Relaxed surfaces of Cs5Se12Y6Cu (P21/m)

Miller indices refer to the conventional cell with roughly a = 7.3 Å, b = 4.2 Å, c = 47.8 Å, beta = 90.0°. A slab's termination, or an adsorbate's site, needn't be the most stable one. Unless it was free, the lattice is the bulk crystal's, which may come from another functional.

A (001) slab (10 Cs, 2 Cu, 24 Se and 12 Y atoms), relaxed in r2SCAN+rVV10:
48
Lattice="4.186 0 0 0 7.2552 0 0 0 62.5922" pbc="T T F"
Cu 3.14 3.005 8.586
Se 1.047 4.187 8.758
Se 3.14 0.644 8.876
Y 3.14 5.484 10.401
Y 1.047 1.772 10.478
Se 3.14 3.072 12.019
Se 1.047 6.608 11.999
Cs 3.14 0.61 14.601
Cs 1.047 4.234 14.615
Se 3.14 3.024 17.211
Se 1.047 6.656 17.206
Y 1.047 1.816 18.776
Y 3.14 5.444 18.773
Se 3.14 0.605 20.341
Se 1.047 4.235 20.339
Cs 3.14 3.025 22.948
Cs 1.047 6.652 22.949
Se 1.047 1.816 25.556
Se 3.14 5.443 25.556
Y 3.14 0.605 27.122
Y 1.047 4.233 27.122
Se 3.14 3.023 28.688
Se 1.047 6.651 28.688
Cs 1.047 1.814 31.296
Cs 3.14 5.441 31.296
Se 3.14 0.604 33.904
Se 1.047 4.232 33.904
Y 3.14 3.022 35.47
Y 1.047 6.65 35.47
Se 1.047 1.812 37.036
Se 3.14 5.44 37.036
Cs 3.14 0.603 39.644
Cs 1.047 4.23 39.645
Se 3.14 3.02 42.253
Se 1.047 6.65 42.251
Y 1.047 1.811 43.819
Y 3.14 5.439 43.817
Se 3.14 0.599 45.387
Se 1.047 4.232 45.381
Cs 3.14 3.021 47.977
Cs 1.047 6.646 47.991
Se 3.14 0.648 50.593
Se 1.047 4.183 50.573
Y 3.14 5.483 52.114
Y 1.047 1.771 52.192
Se 1.047 6.612 53.717
Se 3.14 3.069 53.834
Cu 1.047 4.25 54.006

A (113) slab (30 Cs, 6 Cu, 72 Se and 36 Y atoms), relaxed in r2SCAN+rVV10 with the first 56 atoms held:
144
Lattice="8.3761 0 0 -2.0182 49.2229 0 0 0 28.4386" pbc="T T F"
Se 5.279 30.292 12.319
Se 3.138 3.474 12.435
Se 7.326 3.474 12.435
Se 1.161 30.275 12.356
Se 1.005 20.543 12.546
Se -0.972 47.345 12.467
Se 3.216 47.345 12.467
Se 5.263 20.526 12.583
Se -0.971 38.673 12.989
Se 3.22 38.671 12.991
Se 1.123 44.024 12.958
Se 5.311 44.024 12.957
Cs 3.126 17.741 13.168
Cs 7.329 17.73 13.175
Y -1.008 28.501 13.15
Y 3.257 28.477 13.19
Y 1.042 13.406 13.435
Y 5.229 13.41 13.435
Cu 1.124 24.258 13.454
Se 5.316 35.348 13.481
Se 1.124 35.356 13.48
Cs 3.137 9.071 13.697
Cs 7.325 9.072 13.696
Y 1.044 4.735 13.958
Y 5.233 4.735 13.958
Se 1.084 26.663 13.973
Se 5.327 26.712 14.016
Cs 3.14 0.399 14.219
Cs 7.328 0.399 14.219
Se 3.123 23.309 14.422
Se 7.366 23.357 14.466
Y -0.971 45.285 14.481
Y 3.217 45.286 14.481
Cs 1.125 40.949 14.742
Cs 5.313 40.95 14.742
Se 3.134 14.673 14.958
Se 7.326 14.665 14.959
Cu -1.05 25.763 14.985
Y -0.968 36.615 15.004
Y 3.221 36.611 15.003
Y 5.193 21.544 15.249
Y 1.082 21.52 15.288
Cs 1.121 32.291 15.264
Cs 5.324 32.279 15.27
Se 1.044 11.347 15.449
Se 5.23 11.35 15.448
Se 3.139 5.996 15.481
Se 7.327 5.997 15.481
Se -0.931 29.478 15.893
Se 3.187 29.495 15.855
Se 1.046 2.676 15.972
Se 5.234 2.676 15.972
Se 1.124 46.547 16.004
Se 5.312 46.547 16.004
Se 3.171 19.728 16.12
Se 7.289 19.745 16.083
Cs 1.148 33.911 8.018
Cs 5.318 33.927 8.009
Se 1.041 13.221 8.461
Se 5.23 13.212 8.464
Se 3.263 31.03 8.756
Se -0.964 31.095 8.762
Se 1.044 4.623 8.907
Se 5.232 4.645 8.898
Se -0.972 45.134 9.398
Se 3.216 45.121 9.403
Cs 1.041 10.113 9.716
Cs 5.23 10.105 9.724
Y 5.372 29.43 9.739
Y 1.115 29.45 9.766
Se -0.966 36.276 9.9
Se 3.221 36.297 9.891
Y 3.136 14.072 10.014
Y 7.323 14.073 10.014
Cs 1.044 1.473 10.234
Cs 5.232 1.49 10.213
Se 3.193 27.538 10.427
Se -0.91 27.562 10.437
Y 3.137 5.437 10.486
Y 7.327 5.437 10.486
Se 5.167 23.839 10.69
Cu 3.262 25.192 10.814
Cs -0.971 42.009 10.82
Cs 3.217 41.999 10.832
Se 1.074 24.065 11.003
Y 1.123 45.939 10.981
Y 5.309 45.939 10.981
Cu 1.079 26.49 11.347
Se 1.042 15.445 11.54
Se 5.227 15.451 11.539
Y 1.126 37.221 11.546
Y 5.316 37.217 11.547
Cs -0.962 33.085 11.724
Cs 3.217 33.095 11.688
Y 3.17 22.324 11.889
Y 7.244 22.445 11.875
Se 1.044 6.868 11.957
Se 5.232 6.865 11.962
Se 3.136 12.042 11.963
Se 7.323 12.043 11.963
Y 5.28 27.697 16.55
Se 1.127 37.977 16.476
Se 5.314 37.979 16.476
Se -0.97 43.153 16.481
Se 3.218 43.156 16.477
Y 1.206 27.576 16.564
Cs 1.036 16.936 16.714
Cs 5.233 16.926 16.751
Y 3.134 12.804 16.892
Y 7.324 12.799 16.893
Se -0.969 34.575 16.899
Se 3.223 34.57 16.9
Cu 7.371 23.531 17.092
Se -1 25.956 17.435
Y 3.141 4.081 17.457
Y 7.327 4.082 17.457
Cs 1.045 8.012 17.618
Cs 5.233 8.021 17.607
Cu 5.188 24.829 17.624
Se 3.283 26.182 17.749
Se 0.984 22.459 18.001
Se 5.257 22.483 18.012
Y 1.123 44.584 17.952
Y 5.313 44.584 17.952
Cs -0.97 48.547 18.204
Cs 3.218 48.53 18.226
Y 1.127 35.947 18.425
Y 5.314 35.949 18.425
Se 1.039 13.745 18.539
Se 5.229 13.724 18.548
Y 3.078 20.591 18.699
Y 7.335 20.571 18.673
Cs -0.967 39.908 18.723
Cs 3.22 39.915 18.715
Se 1.046 4.887 19.041
Se 5.234 4.9 19.036
Se -0.97 45.398 19.532
Se 3.218 45.375 19.541
Se 1.038 18.926 19.677
Se 5.187 18.991 19.683
Se -0.967 36.8 19.978
Se 3.22 36.808 19.974
Cs 3.132 16.093 20.43
Cs 7.302 16.11 20.421

A (311) slab (50 Cs, 10 Cu, 120 Se and 60 Y atoms), relaxed in r2SCAN+rVV10 with the first 100 atoms held:
240
Lattice="14.5031 0 0 3.672 48.0588 0 0 0 28.6875" pbc="T T F"
Se 13.316 22.604 12.186
Cu 13.293 25.064 12.249
Cu 15.756 23.258 12.254
Se 15.733 25.718 12.317
Se 8.513 25.772 12.374
Y 10.901 27.328 12.388
Y 3.693 27.31 12.464
Se 6.069 28.891 12.459
Se 13.361 28.88 12.528
Cs 8.512 31.474 12.61
Cs 15.754 31.485 12.596
Se 6.091 34.072 12.713
Se 13.34 34.08 12.709
Y 3.673 35.638 12.777
Y 10.924 35.642 12.776
Se 8.506 37.205 12.84
Se 15.759 37.203 12.843
Cs 6.089 39.809 12.95
Cs 13.341 39.808 12.95
Se 3.671 42.414 13.058
Se 10.923 42.413 13.059
Y 8.506 43.978 13.124
Y 15.757 43.978 13.124
Se 6.088 45.542 13.189
Se 13.34 45.542 13.189
Cs 7.25 0.088 13.298
Cs 14.502 0.088 13.298
Se 4.833 2.692 13.406
Se 12.085 2.692 13.406
Y 2.415 4.257 13.471
Y 9.667 4.256 13.472
Se 7.25 5.82 13.537
Se 14.501 5.821 13.537
Cs 4.832 8.425 13.646
Cs 12.084 8.426 13.645
Se 2.415 11.029 13.755
Se 9.665 11.031 13.753
Y 7.249 12.596 13.819
Y 14.501 12.592 13.819
Se 4.83 14.162 13.883
Se 12.084 14.155 13.886
Cs 9.67 16.749 14
Cs 2.409 16.76 13.985
Se 4.852 19.343 14.137
Se 12.063 19.355 14.067
Y 7.228 20.924 14.132
Y 14.524 20.907 14.208
Se 2.408 22.462 14.221
Se 9.691 22.516 14.278
Cu 12.132 23.17 14.346
Cu 9.668 24.976 14.341
Se 12.109 25.63 14.409
Se 4.889 25.685 14.467
Y 7.276 27.24 14.48
Y 14.572 27.222 14.556
Se 2.445 28.803 14.551
Se 9.737 28.792 14.62
Cs 4.887 31.387 14.702
Cs 12.13 31.397 14.688
Se 9.716 33.992 14.801
Se 16.969 33.984 14.805
Y 7.299 35.554 14.868
Y 14.551 35.55 14.869
Se 4.881 37.118 14.932
Se 12.134 37.115 14.935
Cs 9.716 39.721 15.043
Cs 16.967 39.722 15.042
Se 7.299 42.326 15.151
Se 14.55 42.326 15.151
Y 4.881 43.89 15.216
Y 12.133 43.89 15.216
Se 9.715 45.454 15.281
Se 16.967 45.454 15.281
Cs 3.626 0 15.39
Cs 10.877 0 15.39
Se 1.208 2.605 15.498
Se 8.46 2.605 15.499
Y 6.043 4.169 15.564
Y 13.294 4.169 15.564
Se 3.625 5.733 15.629
Se 10.877 5.733 15.629
Cs 1.208 8.337 15.738
Cs 8.459 8.338 15.737
Se 6.041 10.943 15.845
Se 13.294 10.941 15.847
Y 3.624 12.508 15.911
Y 10.876 12.504 15.912
Se 1.206 14.075 15.975
Se 8.46 14.067 15.978
Cs 6.045 16.662 16.092
Cs 13.288 16.672 16.077
Se 8.438 19.267 16.159
Se 15.73 19.256 16.229
Y 3.603 20.837 16.224
Y 10.899 20.819 16.3
Se 13.286 22.374 16.313
Se 6.066 22.429 16.37
Cu 8.507 23.082 16.438
Cu 6.043 24.889 16.434
Se 8.484 25.542 16.502
Cs 8.303 31.672 8.045
Se 15.898 26.083 8.211
Se 6.095 28.773 8.233
Se 6.038 34.55 8.421
Cs 13.34 39.997 8.448
Se 15.821 37.207 8.565
Y 3.697 27.487 8.656
Cs 14.506 0.265 8.798
Se 10.849 42.793 8.795
Se 6.157 45.517 8.909
Y 3.667 35.835 8.983
Se 12.013 3.066 9.144
Cs 4.842 8.595 9.144
Se 7.32 5.791 9.255
Y 8.502 44.139 9.331
Cs 9.88 16.906 9.435
Se 2.351 11.381 9.493
Se 12.133 14.036 9.567
Y 9.666 4.413 9.678
Se 12.122 19.793 9.836
Y 14.504 12.719 10.024
Se 2.326 22.566 10.123
Cu 2.414 25.036 10.119
Cs 4.848 31.592 10.172
Y 14.477 21.044 10.341
Se 12.179 25.885 10.335
Cs 12.178 31.588 10.3
Se 4.926 25.797 10.385
Y 14.549 27.236 10.402
Y 7.37 27.58 10.433
Se 9.661 29.056 10.4
Se 2.419 29.011 10.506
Cs 9.608 39.83 10.492
Cs 17.062 40.001 10.53
Se 9.654 34.113 10.624
Se 16.887 34.145 10.67
Se 12.172 37.328 10.75
Cs 10.773 0.104 10.844
Y 7.299 35.517 10.758
Y 14.549 35.951 10.779
Se 4.962 37.334 10.836
Cs 3.718 0.265 10.876
Cu 4.348 23.614 10.99
Se 7.218 42.464 11.029
Se 14.491 42.469 10.966
Y 12.127 43.841 11.1
Y 4.878 44.279 11.131
Se 17.011 45.664 11.096
Cs 1.104 8.427 11.192
Cs 8.552 8.597 11.221
Se 9.8 45.662 11.162
Se 1.152 2.746 11.313
Se 8.382 2.74 11.377
Y 13.29 4.118 11.447
Se 3.673 5.941 11.443
Y 6.041 4.554 11.479
Se 10.963 5.938 11.509
Cs 13.298 16.818 11.59
Se 5.992 11.086 11.663
Se 13.221 11.063 11.741
Cs 6.037 16.847 11.67
Y 3.621 12.449 11.792
Y 10.871 12.874 11.83
Se 1.292 14.262 11.848
Se 8.512 14.292 11.786
Se 15.761 19.336 11.993
Se 8.528 19.407 12.031
Se 5.982 22.342 12.033
Y 10.851 20.812 12.126
Y 3.6 21.056 12.258
Y 3.697 27.091 16.429
Y 10.949 27.335 16.561
Se 15.817 25.804 16.655
Se 13.271 28.739 16.656
Se 6.038 28.81 16.694
Se 6.005 33.884 16.84
Se 13.287 33.855 16.901
Y 10.929 35.273 16.857
Y 3.676 35.697 16.895
Se 8.578 37.083 16.946
Cs 15.763 31.3 17.017
Se 15.808 37.061 17.024
Cs 8.502 31.329 17.097
Se 3.624 42.206 17.244
Se 10.837 42.208 17.179
Y 15.759 43.592 17.208
Y 8.509 44.029 17.241
Se 13.418 45.407 17.31
Se 6.144 45.4 17.375
Se 12 2.485 17.525
Cs 13.248 39.55 17.466
Cs 6.193 39.72 17.495
Se 4.788 2.483 17.592
Y 2.419 3.868 17.557
Y 9.672 4.305 17.588
Se 7.308 5.678 17.722
Se 14.581 5.683 17.659
Cu 2.949 24.533 17.697
Cs 18.082 47.881 17.811
Cs 11.027 48.043 17.844
Se 2.335 10.813 17.851
Se 9.627 10.818 17.938
Y 7.251 12.196 17.909
Y 14.5 12.63 17.929
Se 4.912 14.001 18.017
Se 12.145 14.034 18.063
Cs 4.738 8.145 18.158
Cs 12.191 8.317 18.196
Se 4.878 19.135 18.181
Se 12.139 19.09 18.287
Y 14.429 20.567 18.255
Y 7.251 20.91 18.286
Se 2.371 22.35 18.303
Y 7.323 27.102 18.346
Cs 9.622 16.558 18.387
Se 9.621 22.261 18.353
Cs 2.448 16.555 18.515
Cu 4.882 23.111 18.568
Se 4.971 25.581 18.564
Y 7.296 35.427 18.663
Se 9.678 28.354 18.851
Y 12.134 43.733 19.009
Se 9.666 34.11 19.121
Se 4.945 36.766 19.194
Cs 11.92 31.24 19.252
Y 13.298 4.007 19.357
Se 14.48 42.356 19.432
Cs 16.958 39.552 19.544
Se 9.787 45.081 19.544
Y 3.63 12.312 19.704
Se 1.14 2.629 19.779
Se 10.95 5.354 19.892
Cs 7.293 47.881 19.89
Y 3.599 20.66 20.032
Se 5.979 10.939 20.123
Cs 8.459 8.149 20.239
Se 1.259 13.597 20.266
Se 15.705 19.373 20.454
Se 5.901 22.064 20.476
Cs 13.497 16.474 20.642

A (103) slab (20 Cs, 4 Cu, 48 Se and 24 Y atoms), relaxed in r2SCAN+rVV10 with the first 58 atoms held:
96
Lattice="4.186 0 0 0 52.6804 0 0 0 32.4174" pbc="T T F"
Y 1.047 16.738 12.556
Cs 1.047 28.264 12.591
Se 3.14 31.134 12.63
Y 3.14 7.682 12.715
Cu 3.14 19.281 12.68
Cu 1.047 21.461 13.124
Y 1.047 33.061 13.089
Se 1.047 9.609 13.174
Cs 3.14 12.479 13.214
Y 3.14 24.005 13.248
Se 3.14 34.985 13.546
Cs 1.047 37.86 13.578
Se 3.14 40.734 13.608
Se 1.047 19.2 14.095
Y 1.047 42.659 14.067
Se 3.14 15.852 14.378
Se 3.14 44.584 14.525
Cs 1.047 47.457 14.555
Se 3.14 50.331 14.586
Se 3.14 26.423 14.803
Se 1.047 23.061 14.935
Y 1.047 52.256 15.044
Se 3.14 1.5 15.503
Cs 1.047 4.373 15.533
Se 3.14 7.246 15.562
Y 3.14 18.28 15.938
Cs 3.14 29.772 15.909
Se 1.047 32.635 15.938
Y 1.047 9.17 16.022
Y 3.14 34.557 16.395
Se 3.14 11.092 16.48
Cs 1.047 13.955 16.508
Y 1.047 25.447 16.48
Se 1.047 36.481 16.855
Cs 3.14 39.354 16.885
Se 1.047 42.227 16.915
Y 3.14 44.152 17.373
Se 3.14 20.666 17.482
Se 1.047 17.304 17.614
Se 1.047 46.076 17.832
Cs 3.14 48.95 17.862
Se 1.047 51.824 17.892
Se 1.047 27.875 18.039
Se 3.14 24.527 18.323
Y 3.14 1.068 18.351
Se 1.047 2.992 18.809
Cs 3.14 5.867 18.84
Se 1.047 8.741 18.871
Y 1.047 19.722 19.169
Cs 1.047 31.248 19.203
Se 3.14 34.118 19.243
Y 3.14 10.666 19.328
Cu 3.14 22.266 19.293
Cu 1.047 24.446 19.737
Y 1.047 36.045 19.702
Se 1.047 12.593 19.787
Cs 3.14 15.463 19.827
Y 3.14 26.989 19.861
Se 3.14 23.209 8.264
Cs 3.14 26.667 8.788
Se 1.047 29.672 9.252
Y 1.047 22.717 9.906
Y 3.14 31.407 9.91
Cs 3.14 36.274 9.913
Se 1.047 33.412 10.203
Se 1.047 39.249 10.243
Y 3.14 41.007 10.894
Cs 3.14 45.89 10.911
Se 3.14 17.488 10.958
Se 1.047 42.998 11.164
Se 1.047 48.862 11.22
Se 1.047 25.015 11.459
Se 3.14 21.535 11.733
Cs 3.14 2.859 11.912
Y 3.14 50.625 11.873
Se 1.047 5.92 12.087
Se 1.047 52.619 12.138
Se 3.14 37.807 20.331
Se 3.14 43.789 20.28
Cs 1.047 40.868 20.505
Y 1.047 45.782 20.544
Se 1.047 22.192 20.684
Se 3.14 18.711 20.958
Se 3.14 47.545 21.197
Se 3.14 0.729 21.253
Y 1.047 2.72 21.524
Se 1.047 26.239 21.459
Cs 1.047 50.517 21.506
Se 3.14 4.477 22.175
Se 3.14 10.315 22.215
Cs 1.047 7.453 22.504
Y 1.047 12.32 22.507
Y 3.14 21.01 22.511
Se 3.14 14.055 23.165
Cs 1.047 17.06 23.63
Se 1.047 20.518 24.153

A (21-3) slab (40 Cs, 8 Cu, 96 Se and 48 Y atoms), relaxed in r2SCAN+rVV10 with the first 80 atoms held:
192
Lattice="11.0783 0 0 1.65 48.728 0 0 0 28.9819" pbc="T T F"
Se 6.704 20.59 12.301
Se 4.389 23.801 12.28
Y 7.589 45.511 12.276
Cs 1.191 1.05 12.465
Se 9.895 3.697 12.471
Se 5.215 47.132 12.459
Se 8.354 30.236 12.567
Y 7.521 5.317 12.654
Se 10.762 27.092 12.688
Se 5.148 6.937 12.838
Cs 2.774 9.584 12.844
Se 11.479 12.23 12.851
Y 1.955 22.293 12.933
Y 9.104 13.849 13.034
Cs 3.628 32.956 13.049
Se 1.258 35.593 13.062
Se 6.731 15.468 13.219
Cs 4.362 18.106 13.231
Y 9.963 37.213 13.247
Y 6.034 28.768 13.347
Se 7.589 38.832 13.43
Cs 5.216 41.478 13.436
Se 2.842 44.124 13.443
Se 8.305 23.97 13.593
Y 11.546 45.745 13.626
Se 10.714 20.825 13.714
Cs 5.148 1.284 13.816
Se 2.774 3.93 13.822
Se 9.172 47.365 13.81
Y 0.401 5.551 14.005
Se 3.6 27.261 14.001
Se 1.286 30.472 13.979
Se 9.105 7.171 14.188
Cs 6.731 9.818 14.194
Se 4.356 12.465 14.199
Y 1.983 14.086 14.383
Y 5.971 22.524 14.352
Cs 7.597 33.182 14.415
Se 5.218 35.82 14.417
Cu 3.63 24.842 14.454
Cu 1.196 26.686 14.528
Se 10.686 15.708 14.565
Cs 8.307 18.347 14.567
Y 9.933 29.005 14.63
Y 2.843 37.442 14.599
Se 11.548 39.064 14.783
Cs 9.174 41.71 14.788
Se 6.799 44.357 14.794
Se 3.54 21.056 15.003
Se 1.226 24.268 14.981
Y 4.425 45.978 14.977
Cs 9.106 1.517 15.166
Se 6.732 4.163 15.172
Se 2.052 47.598 15.16
Se 5.19 30.703 15.268
Y 4.358 5.784 15.356
Se 7.599 27.558 15.389
Se 1.984 7.404 15.539
Cs 10.689 10.05 15.546
Se 8.315 12.696 15.552
Y 9.87 22.76 15.634
Y 5.941 14.316 15.735
Cs 11.543 33.422 15.751
Se 9.173 36.06 15.763
Se 3.568 15.935 15.92
Cs 1.198 18.573 15.932
Y 6.8 37.679 15.948
Y 2.871 29.235 16.049
Se 4.425 39.299 16.131
Cs 2.052 41.945 16.138
Se 10.757 44.591 16.144
Se 5.142 24.437 16.294
Y 8.383 46.211 16.328
Se 7.55 21.292 16.415
Cs 1.985 1.75 16.517
Se 10.689 4.397 16.523
Se 6.009 47.832 16.511
Y 8.315 6.017 16.706
Se 11.515 27.728 16.702
Se 9.201 30.939 16.681
Se 3.692 22.233 8.012
Cs 2.533 32.159 8.584
Se 11.44 35.085 8.836
Cs 4.409 40.851 8.938
Y 1.359 21.638 9.241
Se 1.987 43.666 9.241
Se 6.945 38.022 9.272
Cs 4.3 0.624 9.399
Se 7.525 23.421 9.536
Y 9.276 36.638 9.533
Se 10.109 20.225 9.576
Se 1.898 3.431 9.666
Se 8.532 46.573 9.722
Cs 5.891 9.146 9.776
Se 11.365 29.548 9.814
Cs 7.764 17.528 9.928
Y 10.87 45.201 9.927
Se 3.499 11.946 10.043
Cs 6.726 32.408 10.035
Se 8.46 6.395 10.092
Cu 9.601 24.168 10.069
Y 10.803 5.025 10.286
Y 5.154 22.059 10.273
Se 4.34 35.019 10.311
Se 10.056 14.87 10.463
Cs 8.416 40.994 10.459
Y 2.044 36.513 10.625
Y 1.332 13.539 10.662
Cs 8.374 0.839 10.767
Se 10.886 38.407 10.778
Se 5.952 43.612 10.761
Se 11.664 23.738 10.897
Y 9.225 28.254 10.922
Y 3.659 45.09 11.037
Se 5.886 3.416 11.143
Cs 9.964 9.384 11.132
Se 2.908 20.416 11.143
Se 6.736 27.011 11.154
Se 12.483 46.968 11.177
Se 4.331 30.029 11.258
Y 3.589 4.886 11.414
Se 7.477 11.944 11.52
Cu 7.508 24.782 11.514
Cs 10.816 32.684 11.495
Se 1.342 6.774 11.555
Y 9.08 21.905 11.621
Cs 11.569 17.834 11.69
Se 8.381 35.281 11.724
Y 5.955 36.947 11.749
Y 5.182 13.408 11.793
Se 2.942 15.281 11.949
Y 1.995 28.764 11.939
Se 3.603 38.559 11.941
Cs 12.425 41.278 11.908
Se 9.996 43.853 12.132
Cu 5.08 26.03 12.488
Cu 10.824 25.499 16.494
Se 5.908 7.676 16.85
Se 1.223 12.969 17.04
Y 2.831 22.764 17.042
Se 1.884 36.247 17.033
Cs 3.479 10.25 17.074
Y 9.95 14.581 17.233
Y 10.722 38.12 17.189
Se 7.523 16.247 17.258
Cs 4.335 33.694 17.292
Y 6.824 29.623 17.361
Se 3.484 44.754 17.427
Cs 5.088 18.844 17.487
Cu 8.396 26.746 17.468
Se 8.428 39.584 17.462
Y 12.316 46.643 17.567
Se 11.573 21.499 17.724
Se 3.421 4.56 17.805
Se 9.169 24.517 17.828
Se 1.918 31.113 17.839
Se 10.018 48.112 17.839
Y 1.167 6.438 17.945
Cs 5.94 42.145 17.85
Y 6.679 23.274 18.059
Se 4.24 27.79 18.085
Cs 5.881 1.961 18.215
Se 9.953 7.917 18.22
Se 5.018 13.121 18.204
Y 3.494 37.989 18.32
Y 2.782 15.015 18.357
Cs 7.488 10.534 18.523
Se 5.848 36.659 18.519
Se 11.564 16.509 18.67
Y 10.751 29.469 18.708
Y 5.101 46.503 18.696
Cs 9.179 19.12 18.947
Cu 6.304 27.361 18.913
Se 12.405 39.583 18.939
Se 7.444 45.134 18.89
Y 5.034 6.328 19.054
Cs 8.14 34 19.054
Se 4.539 21.98 19.168
Cs 10.013 42.382 19.206
Se 7.373 4.956 19.26
Se 2.928 48.098 19.316
Y 6.628 14.89 19.449
Se 8.379 28.108 19.446
Se 5.796 31.303 19.406
Cs 9.955 2.176 19.583
Se 2.839 7.862 19.741
Se 8.959 13.507 19.709
Y 3.467 29.89 19.741
Cs 0.417 10.678 20.044
Se 4.465 16.443 20.145
Cs 2.293 19.369 20.398
Se 1.134 29.295 20.97

A (10-2) slab (20 Cs, 4 Cu, 48 Se and 24 Y atoms), relaxed in r2SCAN+rVV10:
96
Lattice="4.186 0 0 0 50.1887 0 0 0 30.3606" pbc="T T F"
Se 1.047 9.431 8.349
Se 1.047 0.754 8.362
Se 1.047 33.679 8.379
Se 1.047 42.27 8.393
Se 3.14 21.389 8.65
Y 1.047 19.735 9.325
Cs 1.047 30.298 9.375
Cs 1.047 6.166 9.457
Cs 1.047 39.004 9.487
Cs 1.047 47.678 9.462
Cs 1.047 14.934 9.747
Se 3.14 17.698 9.702
Y 3.14 1.426 9.997
Y 3.14 10.109 9.981
Y 3.14 34.312 10.02
Y 3.14 42.944 10.028
Se 3.14 27.354 10.354
Cu 3.14 21.399 11.045
Y 1.047 25.776 11.249
Se 1.047 2.852 11.509
Se 1.047 11.541 11.492
Se 1.047 44.366 11.541
Se 1.047 35.726 11.561
Se 3.14 8.021 11.808
Se 3.14 23.748 11.778
Se 3.14 49.523 11.822
Se 3.14 32.235 11.855
Se 3.14 40.854 11.855
Se 1.047 20.314 12.051
Y 3.14 18.313 12.495
Cu 1.047 22.684 12.72
Se 1.047 16.454 13.014
Y 1.047 0.621 13.409
Cs 3.14 4.921 13.425
Y 1.047 9.29 13.409
Cs 3.14 13.569 13.409
Cs 3.14 29.212 13.419
Y 1.047 33.502 13.429
Y 1.047 42.144 13.439
Cs 3.14 46.439 13.448
Cs 3.14 37.778 13.48
Se 1.047 26.393 13.919
Y 3.14 24.477 14.587
Se 3.14 1.745 14.994
Se 3.14 10.418 14.991
Se 3.14 43.266 15.03
Se 1.047 22.651 15.137
Se 3.14 34.599 15.056
Se 3.14 19.093 15.223
Se 1.047 7.144 15.305
Se 1.047 48.666 15.33
Se 1.047 31.326 15.369
Se 1.047 39.998 15.366
Y 1.047 17.267 15.774
Se 3.14 15.351 16.442
Cs 1.047 3.966 16.881
Y 3.14 8.241 16.932
Cs 1.047 12.531 16.942
Cs 1.047 36.823 16.936
Cs 1.047 45.493 16.912
Y 3.14 49.788 16.921
Cs 1.047 28.175 16.951
Y 3.14 32.454 16.951
Y 3.14 41.123 16.952
Se 3.14 25.289 17.346
Cu 3.14 19.059 17.64
Y 1.047 23.431 17.865
Se 3.14 21.43 18.309
Se 1.047 0.89 18.505
Se 1.047 9.509 18.506
Se 1.047 42.409 18.539
Se 1.047 17.996 18.583
Se 1.047 33.723 18.553
Se 3.14 6.017 18.8
Se 3.14 47.567 18.82
Se 3.14 30.202 18.869
Se 3.14 38.892 18.852
Y 3.14 15.968 19.112
Cu 1.047 20.345 19.316
Se 1.047 14.39 20.007
Y 1.047 7.432 20.34
Y 1.047 48.989 20.333
Y 1.047 31.634 20.379
Y 1.047 40.317 20.363
Cs 3.14 26.809 20.614
Se 1.047 24.045 20.659
Cs 3.14 2.74 20.873
Cs 3.14 35.578 20.904
Cs 3.14 44.254 20.898
Cs 3.14 11.446 20.986
Y 3.14 22.009 21.036
Se 1.047 20.354 21.711
Se 3.14 8.064 21.982
Se 3.14 32.313 22.011
Se 3.14 40.99 21.999
Se 3.14 49.663 21.968
